Relaxed point defects in SnGeO4 (I41md)

Each is one defect in a periodic cell, named by the atoms that it adds and removes. Nearby atoms may have rearranged, and its site needn't be the most stable one. Unless it was free, the lattice is the bulk crystal's, which may come from another functional.

One O vacancy (Ge16O63Sn16), relaxed in r2SCAN:
95
Lattice="6.5065 -6.5065 6.0734 6.5065 6.5065 6.0734 -6.5065 6.5065 6.0734" pbc="T T T"
O 1.263 0.011 1.64
Sn 3.243 3.234 3.037
O 0 2.042 3.148
Ge 0 3.412 4.446
O 1.232 0.071 4.471
Sn 3.252 -0.012 4.561
O 4.515 -3.267 4.658
O -1.939 3.207 4.665
O 1.939 3.207 4.665
O 4.488 3.238 4.67
O 0 4.426 5.954
Sn 0 0.224 6.129
Ge 3.26 3.244 6.102
Sn 0 6.507 6.079
Sn 6.507 6.49 6.092
O 3.275 -1.273 6.185
O 3.239 1.253 6.185
O -3.249 5.227 6.184
O 3.249 5.227 6.184
O 4.495 -3.27 7.483
Sn 6.507 -3.266 7.538
Sn 0 2.963 7.455
O -2.021 3.237 7.475
O 2.021 3.237 7.475
O 4.495 3.243 7.498
Ge 3.254 -0.018 7.624
Sn 6.507 3.25 7.598
Ge -3.249 6.498 7.613
Ge 3.249 6.498 7.613
O 1.289 -0.06 7.748
O 5.242 0.031 7.688
O 7.771 0.031 7.688
O -1.266 6.48 7.689
O 1.266 6.48 7.689
O 5.243 6.518 7.713
O 3.298 -1.257 9.025
O 3.258 1.228 9.018
O -3.271 5.261 9.009
O 3.271 5.261 9.009
O -3.238 7.732 9.009
O 3.238 7.732 9.009
O 6.507 -1.924 9.132
Ge 6.507 0.074 9.117
Sn -3.246 3.245 9.113
Sn 3.246 3.245 9.113
O 0 4.422 9.125
Ge 0 6.393 9.109
Sn 3.263 9.74 9.11
O 0 1.915 9.238
O 6.507 2.015 9.236
O 6.507 4.541 9.225
Ge 6.507 6.498 9.152
O 0 8.5 9.209
O 5.276 -0.01 10.53
O 7.737 -0.01 10.53
O -1.235 6.462 10.506
O 1.235 6.462 10.506
O 5.274 6.578 10.545
O 1.245 -0.038 10.555
Sn 3.255 -0.007 10.639
Sn 9.758 -0.007 10.639
Ge 0 3.239 10.595
Sn 3.255 6.494 10.635
Ge 0 9.725 10.64
O 1.991 3.239 10.731
O 4.519 3.272 10.74
Ge 6.507 3.322 10.689
O 8.494 3.272 10.74
O 2.018 9.744 10.744
O 0 2 12.014
O 0 4.482 12.009
O 0 8.509 12.04
O 0 10.974 12.043
O 6.507 2.04 12.051
O 6.507 4.588 12.059
Sn 0 6.495 12.134
Ge 3.258 3.255 12.166
Ge 9.755 3.255 12.166
Ge 3.246 9.751 12.175
O 3.264 1.257 12.259
O 9.749 1.257 12.259
O 3.232 5.234 12.258
O 3.267 7.759 12.258
O 2.012 3.237 13.556
O 4.485 3.26 13.567
O 8.528 3.26 13.567
O 2.011 9.75 13.572
Sn 6.507 3.299 13.661
Ge 3.253 6.489 13.697
O 5.218 6.446 13.822
O 3.208 5.249 15.099
O 3.249 7.734 15.091
Ge 6.507 6.456 15.238
O 6.507 4.509 15.319
O 5.262 6.468 16.629
